Relaxed crystal structures

Ag16Hg8CrSi7O32 (P1), relaxed in r2SCAN:
{"group": "P1", "cell": {"a": 10.358, "b": 9.416, "c": 9.423, "alpha": 90.94, "beta": 88.72, "gamma": 91.78}, "sites": [["Ag", "1a", 0.4992, 0, 0.75], ["Ag", "1a", 0.5087, 0.1972, -0.0209], ["Ag", "1a", 1.0041, 0.7459, -0.0082], ["Ag", "1a", 1.0094, -0.045, 0.2146], ["Ag", "1a", 0.5101, 0.376, 0.2722], ["Ag", "1a", 0.4796, 0.6103, 0.4732], ["Ag", "1a", 1.0274, 0.1115, 0.5116], ["Ag", "1a", 0.974, 0.5702, 0.7458], ["Ag", "1a", 0.5067, 0.4678, 0.8043], ["Ag", "1a", 0.5003, 0.7173, -0.0047], ["Ag", "1a", 1.0206, 0.2282, 0.0106], ["Ag", "1a", 0.9803, 0.563, 0.2454], ["Ag", "1a", 0.5033, 0.0068, 0.2167], ["Ag", "1a", 0.4959, 0.2361, 0.5484], ["Ag", "1a", 0.9896, 0.7848, 0.4691], ["Ag", "1a", 0.9967, -0.0875, 0.7446], ["Hg", "1a", 0.3222, -0.0256, -0.0375], ["Hg", "1a", 0.6815, 0.7222, 0.2505], ["Hg", "1a", 0.1573, 0.467, 0.4584], ["Hg", "1a", 0.8188, 0.2243, 0.7403], ["Hg", "1a", 0.2797, 0.4797, 0.0157], ["Hg", "1a", 0.8133, 0.2274, 0.2444], ["Hg", "1a", 0.3233, -0.0458, 0.492], ["Hg", "1a", 0.6967, 0.7219, 0.7433], ["Cr", "1a", 0.2197, 0.262, 0.731], ["Si", "1a", 0.7599, -0.0231, -0.0068], ["Si", "1a", 0.2534, 0.722, 0.2472], ["Si", "1a", 0.7525, 0.467, 0.4989], ["Si", "1a", 0.2526, 0.7093, 0.7266], ["Si", "1a", 0.7499, 0.4718, 0.001], ["Si", "1a", 0.2356, 0.2049, 0.2458], ["Si", "1a", 0.736, -0.0225, 0.4934], ["O", "1a", 0.1764, 0.0984, 0.6746], ["O", "1a", 0.0887, 0.3461, 0.7773], ["O", "1a", 0.3104, 0.2574, 0.8714], ["O", "1a", 0.3655, 0.809, 0.1596], ["O", "1a", 0.6561, 0.8828, 0.8965], ["O", "1a", 0.6791, 0.0886, 0.0909], ["O", "1a", 0.8385, 0.8719, 0.0932], ["O", "1a", 0.8303, 0.5815, 0.4002], ["O", "1a", 0.155, 0.634, 0.136], ["O", "1a", 0.1666, 0.8309, 0.3433], ["O", "1a", 0.3187, 0.6018, 0.3419], ["O", "1a", 0.3096, 0.3415, 0.6047], ["O", "1a", 0.671, 0.3485, 0.4073], ["O", "1a", 0.6445, 0.556, 0.5961], ["O", "1a", 0.8541, 0.3902, 0.601], ["O", "1a", 0.8624, 0.0661, 0.8861], ["O", "1a", 0.1471, 0.6301, 0.6204], ["O", "1a", 0.1736, 0.8152, 0.8331], ["O", "1a", 0.332, 0.5951, 0.8186], ["O", "1a", 0.3321, 0.3247, 0.1693], ["O", "1a", 0.6666, 0.3621, 0.8992], ["O", "1a", 0.6457, 0.5493, 0.1109], ["O", "1a", 0.859, 0.3868, 0.0894], ["O", "1a", 0.8448, 0.0723, 0.401], ["O", "1a", 0.1687, 0.1045, 0.124], ["O", "1a", 0.118, 0.2787, 0.3392], ["O", "1a", 0.3335, 0.1208, 0.3488], ["O", "1a", 0.3657, 0.7951, 0.6323], ["O", "1a", 0.6363, 0.8884, 0.3898], ["O", "1a", 0.6516, 0.0806, 0.5974], ["O", "1a", 0.8204, 0.8708, 0.5881], ["O", "1a", 0.8257, 0.5919, 0.9072]]}

Ag16Hg7RuSi8O32 (P1), relaxed in r2SCAN:
{"group": "P1", "cell": {"a": 10.288, "b": 9.411, "c": 9.324, "alpha": 90.15, "beta": 88.7, "gamma": 90.36}, "sites": [["Ag", "1a", 0.4992, 0, 0.75], ["Ag", "1a", 0.4857, 0.2476, -0.0569], ["Ag", "1a", 0.9899, 0.7697, 0.0184], ["Ag", "1a", 0.9945, 0.0221, 0.2166], ["Ag", "1a", 0.4895, 0.5368, 0.3008], ["Ag", "1a", 0.5002, 0.7427, 0.54], ["Ag", "1a", 0.9947, 0.258, 0.4136], ["Ag", "1a", 0.9911, 0.5271, 0.7442], ["Ag", "1a", 0.4954, 0.4902, 0.7519], ["Ag", "1a", 0.4907, 0.7947, 0.0087], ["Ag", "1a", 0.9954, 0.275, 0.04], ["Ag", "1a", 0.9901, 0.5168, 0.2328], ["Ag", "1a", 0.4872, -0.0084, 0.2685], ["Ag", "1a", 0.4916, 0.2401, 0.5634], ["Ag", "1a", 0.9927, 0.7192, 0.4903], ["Ag", "1a", 0.9993, -0.0129, 0.7672], ["Ru", "1a", 0.2342, 1.0263, -0.003], ["Hg", "1a", 0.6977, 0.7596, 0.2444], ["Hg", "1a", 0.2538, 0.5319, 0.4959], ["Hg", "1a", 0.8037, 0.2656, 0.7452], ["Hg", "1a", 0.2841, 0.514, -0.003], ["Hg", "1a", 0.6834, 0.2565, 0.247], ["Hg", "1a", 0.2059, 0.033, 0.4996], ["Hg", "1a", 0.7872, 0.7622, 0.7433], ["Si", "1a", 0.2087, 0.2756, 0.7498], ["Si", "1a", 0.7406, 0.0141, -0.004], ["Si", "1a", 0.2283, 0.7779, 0.2447], ["Si", "1a", 0.7455, 0.5074, 0.4963], ["Si", "1a", 0.2586, 0.7766, 0.7464], ["Si", "1a", 0.7342, 0.5071, 0.0008], ["Si", "1a", 0.2779, 0.2728, 0.2509], ["Si", "1a", 0.7513, 0.0153, 0.4977], ["O", "1a", 0.1068, 0.1869, 0.6512], ["O", "1a", 0.1339, 0.382, 0.8619], ["O", "1a", 0.2912, 0.1603, 0.8462], ["O", "1a", 0.3058, 0.8922, 0.1374], ["O", "1a", 0.6585, 0.9133, 0.8875], ["O", "1a", 0.6312, 0.1088, 0.0851], ["O", "1a", 0.8245, 0.915, 0.1029], ["O", "1a", 0.8258, 0.6109, 0.3851], ["O", "1a", 0.1532, 0.6635, 0.1439], ["O", "1a", 0.127, 0.8685, 0.3467], ["O", "1a", 0.3389, 0.7045, 0.3407], ["O", "1a", 0.3171, 0.3611, 0.6509], ["O", "1a", 0.6397, 0.4059, 0.413], ["O", "1a", 0.6612, 0.6019, 0.6119], ["O", "1a", 0.8539, 0.4088, 0.5756], ["O", "1a", 0.8468, 0.1163, 0.9101], ["O", "1a", 0.1533, 0.6826, 0.6593], ["O", "1a", 0.1778, 0.8768, 0.8636], ["O", "1a", 0.3579, 0.6781, 0.8366], ["O", "1a", 0.3786, 0.3701, 0.1539], ["O", "1a", 0.6562, 0.4028, 0.8921], ["O", "1a", 0.6264, 0.6041, 0.0897], ["O", "1a", 0.8205, 0.4122, 0.1096], ["O", "1a", 0.8317, 0.1121, 0.3812], ["O", "1a", 0.1943, 0.1738, 0.1375], ["O", "1a", 0.1709, 0.3718, 0.3367], ["O", "1a", 0.3544, 0.1697, 0.3597], ["O", "1a", 0.338, 0.8824, 0.6358], ["O", "1a", 0.6478, 0.9098, 0.4162], ["O", "1a", 0.6666, 0.1143, 0.6085], ["O", "1a", 0.8563, 0.9193, 0.5859], ["O", "1a", 0.8364, 0.6128, 0.9129]]}

Ag16Hg7RuSi8O32 (P1), relaxed in r2SCANh:
{"group": "P1", "cell": {"a": 10.303, "b": 9.403, "c": 9.327, "alpha": 90.32, "beta": 89.13, "gamma": 90.36}, "sites": [["Ag", "1a", 0.4992, 0, 0.75], ["Ag", "1a", 0.4862, 0.2495, -0.0528], ["Ag", "1a", 0.987, 0.7664, 0.0238], ["Ag", "1a", 0.9918, 0.0228, 0.2264], ["Ag", "1a", 0.4892, 0.5233, 0.2906], ["Ag", "1a", 0.4966, 0.7387, 0.5279], ["Ag", "1a", 0.9938, 0.2589, 0.4317], ["Ag", "1a", 0.9931, 0.5361, 0.7477], ["Ag", "1a", 0.4945, 0.4931, 0.7468], ["Ag", "1a", 0.4897, 0.7864, 0.0093], ["Ag", "1a", 0.9928, 0.2732, 0.0352], ["Ag", "1a", 0.9907, 0.5085, 0.2411], ["Ag", "1a", 0.4864, -0.0083, 0.2638], ["Ag", "1a", 0.4909, 0.2397, 0.5568], ["Ag", "1a", 0.9929, 0.7241, 0.4895], ["Ag", "1a", 0.9964, -0.0156, 0.7681], ["Ru", "1a", 0.2326, 1.0225, -0.003], ["Hg", "1a", 0.7022, 0.7569, 0.2486], ["Hg", "1a", 0.2632, 0.5281, 0.4952], ["Hg", "1a", 0.7971, 0.2635, 0.7489], ["Hg", "1a", 0.2717, 0.5128, -0.0034], ["Hg", "1a", 0.6892, 0.2555, 0.2498], ["Hg", "1a", 0.2151, 0.0282, 0.5], ["Hg", "1a", 0.779, 0.7608, 0.7467], ["Si", "1a", 0.2103, 0.2698, 0.7505], ["Si", "1a", 0.7395, 0.0117, -0.0009], ["Si", "1a", 0.2297, 0.7756, 0.2446], ["Si", "1a", 0.7455, 0.506, 0.5003], ["Si", "1a", 0.2573, 0.773, 0.7472], ["Si", "1a", 0.7343, 0.5058, 0.0022], ["Si", "1a", 0.2706, 0.2689, 0.2492], ["Si", "1a", 0.749, 0.0125, 0.5], ["O", "1a", 0.113, 0.1761, 0.6505], ["O", "1a", 0.1307, 0.3757, 0.8579], ["O", "1a", 0.2924, 0.1587, 0.8512], ["O", "1a", 0.3045, 0.8881, 0.1352], ["O", "1a", 0.655, 0.9105, 0.8931], ["O", "1a", 0.6336, 0.1084, 0.089], ["O", "1a", 0.825, 0.914, 0.1053], ["O", "1a", 0.827, 0.6064, 0.3891], ["O", "1a", 0.1498, 0.6621, 0.1469], ["O", "1a", 0.1323, 0.868, 0.3481], ["O", "1a", 0.3432, 0.7015, 0.335], ["O", "1a", 0.3182, 0.3556, 0.6546], ["O", "1a", 0.6427, 0.4022, 0.416], ["O", "1a", 0.6594, 0.6034, 0.6104], ["O", "1a", 0.8513, 0.4103, 0.5867], ["O", "1a", 0.8431, 0.1121, 0.9095], ["O", "1a", 0.1545, 0.6796, 0.656], ["O", "1a", 0.1757, 0.8744, 0.8618], ["O", "1a", 0.3527, 0.6729, 0.8406], ["O", "1a", 0.3672, 0.3652, 0.148], ["O", "1a", 0.6533, 0.4038, 0.8937], ["O", "1a", 0.6301, 0.603, 0.0945], ["O", "1a", 0.8214, 0.4097, 0.1086], ["O", "1a", 0.8313, 0.1102, 0.3877], ["O", "1a", 0.1851, 0.1665, 0.1401], ["O", "1a", 0.1676, 0.3684, 0.3377], ["O", "1a", 0.3515, 0.1678, 0.3559], ["O", "1a", 0.3392, 0.8781, 0.6402], ["O", "1a", 0.6467, 0.9093, 0.4138], ["O", "1a", 0.6639, 0.1109, 0.6098], ["O", "1a", 0.851, 0.9147, 0.5897], ["O", "1a", 0.834, 0.6115, 0.9135]]}

Ag16Hg8CoSi7O32 (P1), relaxed in r2SCAN:
{"group": "P1", "cell": {"a": 10.347, "b": 9.444, "c": 9.376, "alpha": 89.89, "beta": 89.77, "gamma": 90.17}, "sites": [["Ag", "1a", 0.4992, 0, 0.75], ["Ag", "1a", 0.4978, 0.2508, -0.0844], ["Ag", "1a", 0.9817, 0.7482, 0.0497], ["Ag", "1a", 0.9964, -0.0253, 0.2526], ["Ag", "1a", 0.479, 0.4794, 0.1103], ["Ag", "1a", 0.5124, 0.7306, 0.5514], ["Ag", "1a", 0.9972, 0.2233, 0.4163], ["Ag", "1a", 1.0127, 0.4968, 0.616], ["Ag", "1a", 0.4945, 0.5013, 0.753], ["Ag", "1a", 0.4944, 0.7512, -0.0854], ["Ag", "1a", 0.9841, 0.2481, 0.036], ["Ag", "1a", 0.9964, 0.4694, 0.2488], ["Ag", "1a", 0.4835, -0.0173, 0.1154], ["Ag", "1a", 0.5081, 0.2286, 0.5449], ["Ag", "1a", 0.9977, 0.7211, 0.4107], ["Ag", "1a", 1.0075, -0.0146, 0.6104], ["Hg", "1a", 0.1766, -0.0186, -0.057], ["Hg", "1a", 0.6774, 0.744, 0.2215], ["Hg", "1a", 0.3249, 0.5007, 0.4363], ["Hg", "1a", 0.8141, 0.2327, 0.7201], ["Hg", "1a", 0.1703, 0.4871, -0.0572], ["Hg", "1a", 0.6811, 0.2445, 0.2206], ["Hg", "1a", 0.3168, -0.006, 0.4387], ["Hg", "1a", 0.8116, 0.7303, 0.721], ["Co", "1a", 0.2363, 0.2415, 0.6998], ["Si", "1a", 0.7564, -0.008, -0.0356], ["Si", "1a", 0.2558, 0.7385, 0.1964], ["Si", "1a", 0.7379, 0.4838, 0.4641], ["Si", "1a", 0.2371, 0.7442, 0.6968], ["Si", "1a", 0.7551, 0.493, -0.0341], ["Si", "1a", 0.2536, 0.2346, 0.197], ["Si", "1a", 0.734, -0.0167, 0.4636], ["O", "1a", 0.1574, 0.1329, 0.5747], ["O", "1a", 0.1115, 0.3425, 0.7915], ["O", "1a", 0.3305, 0.1351, 0.8168], ["O", "1a", 0.3287, 0.8373, 0.0799], ["O", "1a", 0.6709, 0.8931, 0.8581], ["O", "1a", 0.6563, 0.1007, 0.0502], ["O", "1a", 0.831, 0.8967, 0.0813], ["O", "1a", 0.8232, 0.5808, 0.3546], ["O", "1a", 0.1532, 0.6317, 0.113], ["O", "1a", 0.1721, 0.8333, 0.3084], ["O", "1a", 0.3668, 0.6437, 0.2766], ["O", "1a", 0.3489, 0.3624, 0.6051], ["O", "1a", 0.6304, 0.3872, 0.3793], ["O", "1a", 0.6623, 0.5806, 0.5794], ["O", "1a", 0.8396, 0.378, 0.5515], ["O", "1a", 0.8641, 0.0862, 0.8754], ["O", "1a", 0.1633, 0.6472, 0.5806], ["O", "1a", 0.1286, 0.8419, 0.7797], ["O", "1a", 0.3194, 0.6478, 0.8083], ["O", "1a", 0.326, 0.3327, 0.0791], ["O", "1a", 0.6704, 0.3965, 0.8563], ["O", "1a", 0.6528, 0.5981, 0.0536], ["O", "1a", 0.8307, 0.3951, 0.08], ["O", "1a", 0.8217, 0.081, 0.357], ["O", "1a", 0.1518, 0.1262, 0.1131], ["O", "1a", 0.17, 0.3311, 0.3077], ["O", "1a", 0.3639, 0.1406, 0.2807], ["O", "1a", 0.3409, 0.8501, 0.6104], ["O", "1a", 0.6253, 0.8903, 0.3765], ["O", "1a", 0.6596, 0.0808, 0.5795], ["O", "1a", 0.8324, 0.873, 0.5488], ["O", "1a", 0.863, 0.5907, 0.8817]]}

Ag2HgSiO4 (P212121), no spin, relaxed in r2SCAN:
{"group": "P2_12_12_1", "cell": {"a": 4.702, "b": 9.357, "c": 10.359}, "sites": [["Ag", "4a", 0.0149, 0.0362, 0.0124], ["Ag", "4a", 0.0283, 0.1675, 0.5003], ["Hg", "4a", 0.013, 0.8609, 0.3164], ["Si", "4a", 0.007, 0.3825, 0.7598], ["O", "4a", 0.1867, 0.7733, 0.8258], ["O", "4a", 0.1893, 0.998, 0.6655], ["O", "4a", 0.1978, 0.297, 0.8683], ["O", "4a", 0.2222, 0.4689, 0.6587]]}

Ag16Hg8NiSi7O32 (P1), relaxed in r2SCAN:
{"group": "P1", "cell": {"a": 10.315, "b": 9.433, "c": 9.418, "alpha": 89.88, "beta": 90.04, "gamma": 89.8}, "sites": [["Ag", "1a", 0.4992, 0, 0.75], ["Ag", "1a", 0.5045, 0.2068, 0.0744], ["Ag", "1a", 0.9948, 0.7172, -0.0804], ["Ag", "1a", 1.0069, -0.0502, 0.2546], ["Ag", "1a", 0.5068, 0.4711, 0.2237], ["Ag", "1a", 0.5077, 0.7815, 0.4998], ["Ag", "1a", 1.0082, 0.2356, 0.5537], ["Ag", "1a", 1.0129, 0.4787, 0.7264], ["Ag", "1a", 0.4938, 0.4869, 0.856], ["Ag", "1a", 0.5085, 0.7235, 0.047], ["Ag", "1a", 0.9987, 0.2152, -0.0753], ["Ag", "1a", 1.0255, 0.4687, 0.3604], ["Ag", "1a", 0.5055, -0.0429, 0.2466], ["Ag", "1a", 0.5187, 0.2324, 0.4197], ["Ag", "1a", 1.0082, 0.7332, 0.5671], ["Ag", "1a", 0.9987, -0.0175, 0.7371], ["Hg", "1a", 0.2086, -0.0128, 0.0189], ["Hg", "1a", 0.8079, 0.7239, 0.2475], ["Hg", "1a", 0.3426, 0.4775, 0.5212], ["Hg", "1a", 0.6989, 0.2274, 0.7455], ["Hg", "1a", 0.1809, 0.4868, 0.0297], ["Hg", "1a", 0.8286, 0.2315, 0.2502], ["Hg", "1a", 0.2193, -0.0197, 0.518], ["Hg", "1a", 0.69, 0.7216, 0.7512], ["Ni", "1a", 0.2915, 0.2338, 0.7788], ["Si", "1a", 0.7565, -0.026, 0.0002], ["Si", "1a", 0.2543, 0.7246, 0.2686], ["Si", "1a", 0.7495, 0.4792, 0.5063], ["Si", "1a", 0.2683, 0.7295, 0.7655], ["Si", "1a", 0.7657, 0.471, 0.0043], ["Si", "1a", 0.2544, 0.2258, 0.2668], ["Si", "1a", 0.7589, -0.0214, 0.4964], ["O", "1a", 0.1751, 0.131, 0.6704], ["O", "1a", 0.1634, 0.3421, 0.8693], ["O", "1a", 0.3775, 0.1175, 0.8975], ["O", "1a", 0.3349, 0.824, 0.1592], ["O", "1a", 0.6544, 0.8749, 0.9085], ["O", "1a", 0.6746, 0.0701, 0.1112], ["O", "1a", 0.8616, 0.8698, 0.0826], ["O", "1a", 0.8522, 0.5842, 0.4198], ["O", "1a", 0.1441, 0.6283, 0.1889], ["O", "1a", 0.1637, 0.8215, 0.3745], ["O", "1a", 0.3599, 0.6292, 0.3583], ["O", "1a", 0.4052, 0.3383, 0.6782], ["O", "1a", 0.6739, 0.3809, 0.3926], ["O", "1a", 0.6435, 0.5749, 0.5941], ["O", "1a", 0.8366, 0.3817, 0.6141], ["O", "1a", 0.8388, 0.0739, 0.8922], ["O", "1a", 0.1828, 0.6282, 0.6603], ["O", "1a", 0.1669, 0.8355, 0.855], ["O", "1a", 0.3447, 0.6358, 0.883], ["O", "1a", 0.3383, 0.3253, 0.1572], ["O", "1a", 0.6628, 0.3655, 0.9191], ["O", "1a", 0.6792, 0.5694, 0.1112], ["O", "1a", 0.8729, 0.375, 0.0907], ["O", "1a", 0.8633, 0.0799, 0.4101], ["O", "1a", 0.1459, 0.1362, 0.1744], ["O", "1a", 0.1804, 0.3238, 0.3832], ["O", "1a", 0.3501, 0.1157, 0.3533], ["O", "1a", 0.3634, 0.8282, 0.6696], ["O", "1a", 0.6761, 0.8798, 0.3879], ["O", "1a", 0.6546, 0.0796, 0.5828], ["O", "1a", 0.8402, 0.8779, 0.6053], ["O", "1a", 0.8412, 0.5689, 0.8898]]}

Ag16CuHg7Si8O32 (P2), relaxed in r2SCAN:
{"group": "P2", "cell": {"a": 9.299, "b": 10.379, "c": 9.318, "beta": 90.33}, "sites": [["Ag", "2e", 0.0117, 0, 0.1931], ["Ag", "2e", 0.0154, 0.4881, 0.723], ["Ag", "2e", 0.2172, 0.4899, 0.4914], ["Ag", "2e", 0.2384, 0.9864, 0.4067], ["Ag", "2e", 0.2515, 0.4894, 0.9327], ["Ag", "2e", 0.2588, 0.9979, 0.0148], ["Ag", "2e", 0.4681, 0.4923, 0.6829], ["Ag", "2e", 0.49, 0.9911, 0.8058], ["Cu", "1a", 0, 0.2503, 0], ["Hg", "1b", 0, 0.1706, 0.5], ["Hg", "1c", 0.5, 0.3137, 0], ["Hg", "1d", 0.5, 0.2082, 0.5], ["Hg", "2e", 0.2475, 0.6894, 0.2466], ["Hg", "2e", 0.258, 0.7877, 0.7457], ["Si", "1a", 0, 0.7271, 0], ["Si", "1b", 0, 0.7484, 0.5], ["Si", "1c", 0.5, 0.7337, 0], ["Si", "1d", 0.5, 0.7679, 0.5], ["Si", "2e", 0.2424, 0.2312, 0.7542], ["Si", "2e", 0.2487, 0.2587, 0.2427], ["O", "2e", 0.0873, 0.8346, 0.3834], ["O", "2e", 0.0966, 0.6274, 0.0962], ["O", "2e", 0.0997, 0.8248, 0.9061], ["O", "2e", 0.1122, 0.6577, 0.5934], ["O", "2e", 0.1318, 0.3165, 0.855], ["O", "2e", 0.1433, 0.329, 0.3559], ["O", "2e", 0.1496, 0.1241, 0.662], ["O", "2e", 0.15, 0.1789, 0.1265], ["O", "2e", 0.3297, 0.3246, 0.6439], ["O", "2e", 0.3516, 0.3648, 0.1629], ["O", "2e", 0.3532, 0.1543, 0.3299], ["O", "2e", 0.3545, 0.1561, 0.8596], ["O", "2e", 0.3913, 0.8652, 0.5838], ["O", "2e", 0.395, 0.8255, 0.0991], ["O", "2e", 0.4012, 0.6455, 0.8927], ["O", "2e", 0.4158, 0.6673, 0.3934]]}

Ag16Hg8MoSi7O32 (P2), relaxed in r2SCAN:
{"group": "P2", "cell": {"a": 9.484, "b": 10.308, "c": 9.553, "beta": 90.16}, "sites": [["Ag", "2e", 0.0124, 0, 0.3351], ["Ag", "2e", 0.016, 0.4857, 0.2134], ["Ag", "2e", 0.2546, 0.0018, 0.0051], ["Ag", "2e", 0.2623, 0.4821, 0.0113], ["Ag", "2e", 0.2669, 0.9969, 0.5019], ["Ag", "2e", 0.2838, 0.4806, 0.5229], ["Ag", "2e", 0.4766, 0.4829, 0.7791], ["Ag", "2e", 0.4977, 0.9952, 0.2932], ["Hg", "1a", 0, 0.1836, 0], ["Hg", "1b", 0, 0.2974, 0.5], ["Hg", "1c", 0.5, 0.2037, 0], ["Hg", "1d", 0.5, 0.2789, 0.5], ["Hg", "2e", 0.2594, 0.687, 0.2652], ["Hg", "2e", 0.2689, 0.787, 0.7354], ["Mo", "1a", 0, 0.7503, 0], ["Si", "1b", 0, 0.7164, 0.5], ["Si", "1c", 0.5, 0.754, 0], ["Si", "1d", 0.5, 0.7352, 0.5], ["Si", "2e", 0.2426, 0.236, 0.7508], ["Si", "2e", 0.2494, 0.2444, 0.2491], ["O", "2e", 0.087, 0.8139, 0.605], ["O", "2e", 0.103, 0.6194, 0.4112], ["O", "2e", 0.1025, 0.8493, 0.1124], ["O", "2e", 0.1127, 0.6497, 0.8962], ["O", "2e", 0.1425, 0.1261, 0.8271], ["O", "2e", 0.1443, 0.3427, 0.6659], ["O", "2e", 0.1471, 0.3183, 0.1356], ["O", "2e", 0.1566, 0.163, 0.3627], ["O", "2e", 0.3363, 0.3181, 0.8637], ["O", "2e", 0.3452, 0.3544, 0.3291], ["O", "2e", 0.3473, 0.1601, 0.6423], ["O", "2e", 0.3531, 0.1407, 0.1673], ["O", "2e", 0.3896, 0.8267, 0.4103], ["O", "2e", 0.4006, 0.6565, 0.0926], ["O", "2e", 0.407, 0.8512, 0.9005], ["O", "2e", 0.4134, 0.6448, 0.6113]]}

Ag16Hg7TiSi8O32 (P1), relaxed in r2SCAN:
{"group": "P1", "cell": {"a": 9.922, "b": 9.684, "c": 9.498, "alpha": 87.54, "beta": 90.07, "gamma": 89.56}, "sites": [["Ag", "1a", 0.4992, 0, 0.75], ["Ag", "1a", 0.4877, 0.3261, 0.0582], ["Ag", "1a", 1.012, 0.8661, 0.0319], ["Ag", "1a", 0.9965, -0.0327, 0.3559], ["Ag", "1a", 0.5003, 0.5132, 0.2793], ["Ag", "1a", 0.475, 0.6786, 0.5335], ["Ag", "1a", 1.0125, 0.2379, 0.5137], ["Ag", "1a", 1.0294, 0.5, 0.7579], ["Ag", "1a", 0.5039, 0.476, 0.7702], ["Ag", "1a", 0.4841, 0.6486, -0.0007], ["Ag", "1a", 0.9691, 0.1708, 0.068], ["Ag", "1a", 1.0179, 0.4681, 0.3096], ["Ag", "1a", 0.5021, -0.1045, 0.3135], ["Ag", "1a", 0.4799, 0.3036, 0.5273], ["Ag", "1a", 1.0524, 0.7023, 0.5291], ["Ag", "1a", 0.9928, 0.0235, 0.7439], ["Ti", "1a", 0.3613, 0.9822, 0.029], ["Hg", "1a", 0.7833, 0.7464, 0.2844], ["Hg", "1a", 0.1999, 0.4529, 0.5262], ["Hg", "1a", 0.77, 0.2497, 0.7782], ["Hg", "1a", 0.1686, 0.4925, 0.035], ["Hg", "1a", 0.749, 0.2533, 0.2818], ["Hg", "1a", 0.2957, 0.0007, 0.5337], ["Hg", "1a", 0.8083, 0.7416, 0.7944], ["Si", "1a", 0.2465, 0.2393, 0.8121], ["Si", "1a", 0.6891, 0.0098, 0.0589], ["Si", "1a", 0.2457, 0.7351, 0.2608], ["Si", "1a", 0.7519, 0.501, 0.5364], ["Si", "1a", 0.235, 0.7763, 0.805], ["Si", "1a", 0.7629, 0.4939, 0.0344], ["Si", "1a", 0.2454, 0.2097, 0.258], ["Si", "1a", 0.7269, 0.0021, 0.5478], ["O", "1a", 0.1635, 0.1423, 0.7073], ["O", "1a", 0.136, 0.3151, 0.9142], ["O", "1a", 0.3567, 0.1444, 0.9048], ["O", "1a", 0.3618, 0.8155, 0.1627], ["O", "1a", 0.5497, 0.9483, 0.9875], ["O", "1a", 0.628, 0.0956, 0.1873], ["O", "1a", 0.7932, 0.883, 0.1092], ["O", "1a", 0.8501, 0.6072, 0.4424], ["O", "1a", 0.1322, 0.6677, 0.1577], ["O", "1a", 0.1687, 0.8439, 0.3596], ["O", "1a", 0.3224, 0.6224, 0.3648], ["O", "1a", 0.3306, 0.3512, 0.7157], ["O", "1a", 0.6628, 0.4106, 0.4295], ["O", "1a", 0.6615, 0.5905, 0.6422], ["O", "1a", 0.8543, 0.3949, 0.6269], ["O", "1a", 0.7861, 0.0972, 0.949], ["O", "1a", 0.0801, 0.7557, 0.7581], ["O", "1a", 0.2286, 0.8964, 0.9259], ["O", "1a", 0.3075, 0.6382, 0.8708], ["O", "1a", 0.3131, 0.3487, 0.1906], ["O", "1a", 0.6695, 0.387, 0.9483], ["O", "1a", 0.6655, 0.6013, 0.1161], ["O", "1a", 0.8629, 0.4083, 0.1444], ["O", "1a", 0.8365, 0.0807, 0.4426], ["O", "1a", 0.2905, 0.0753, 0.1704], ["O", "1a", 0.0816, 0.2149, 0.2631], ["O", "1a", 0.3058, 0.1843, 0.419], ["O", "1a", 0.3322, 0.8338, 0.6735], ["O", "1a", 0.6448, 0.8817, 0.4749], ["O", "1a", 0.634, 0.1232, 0.6134], ["O", "1a", 0.8118, 0.9249, 0.6809], ["O", "1a", 0.8643, 0.5789, 0.9247]]}
